Relaxed point defects in Ca2Pt8P (Amm2)

Each is one defect in a periodic cell, named by the atoms that it adds and removes. Nearby atoms may have rearranged, and its site needn't be the most stable one. Unless it was free, the lattice is the bulk crystal's, which may come from another functional.

One Pt vacancy (Ca10P5Pt39), relaxed in r2SCAN:
54
Lattice="-4.2445 -8.6758 -2.6883 -8.489 0 5.3766 -12.7335 0 -5.3766" pbc="T T T"
P -19.086 -8.649 -6.567
P -14.872 -8.648 -6.569
Pt -14.87 -4.337 -6.65
Pt -16.98 -8.641 -5.408
Pt -19.111 -6.725 -5.357
Pt -14.852 -6.724 -5.366
Ca -12.724 -2.088 -5.394
Pt -12.736 -5.172 -5.325
Pt -19.083 -4.388 -4.004
Pt -14.91 -4.383 -4.022
Pt -10.569 -4.382 -3.985
Pt -23.351 -8.651 -3.377
Pt -19.095 -8.673 -3.395
Pt -14.867 -8.673 -3.398
Pt -6.361 -8.668 -3.375
Ca -16.983 -6.493 -2.885
Ca -21.219 -6.551 -2.672
Ca -12.729 -6.567 -2.658
Ca -8.491 -6.557 -2.697
Pt -16.981 -3.503 -2.681
Pt -12.738 -3.501 -2.747
Pt -14.859 -1.903 -2.697
Pt -10.62 -1.9 -2.7
Pt -6.358 -1.915 -2.686
Pt -8.486 -0.018 -2.742
Pt -8.484 -3.495 -2.603
Pt -19.103 -4.311 -1.296
Pt -14.838 -4.306 -1.308
Pt -10.652 -4.299 -1.286
Pt -6.318 -4.336 -1.256
Pt -6.356 -0.019 -0.701
Pt -12.731 -8.671 -0.051
Pt -19.106 -6.779 -0.002
Pt -14.857 -6.783 0.004
Pt -10.608 -6.773 0.001
Pt -16.967 -5.213 -0.038
Pt -8.491 -5.166 0.003
Ca -4.23 -2.211 0.017
Ca -16.982 -2.132 0.042
Ca -12.742 -2.144 -0.027
Ca -8.501 -2.097 0.033
Pt -12.744 -5.218 0.064
Pt -14.869 -4.386 1.411
Pt -10.62 -4.377 1.404
P -14.853 -0.005 1.475
P -10.618 -0.002 1.473
P -6.358 -0.002 1.479
Pt -12.731 -0.008 2.635
Pt -4.246 -0.01 2.641
Pt -12.733 -3.496 2.733
Pt -8.491 -3.489 2.708
Pt -10.612 -1.904 2.702
Pt -6.368 -1.906 2.693
Ca -12.739 -6.489 2.88
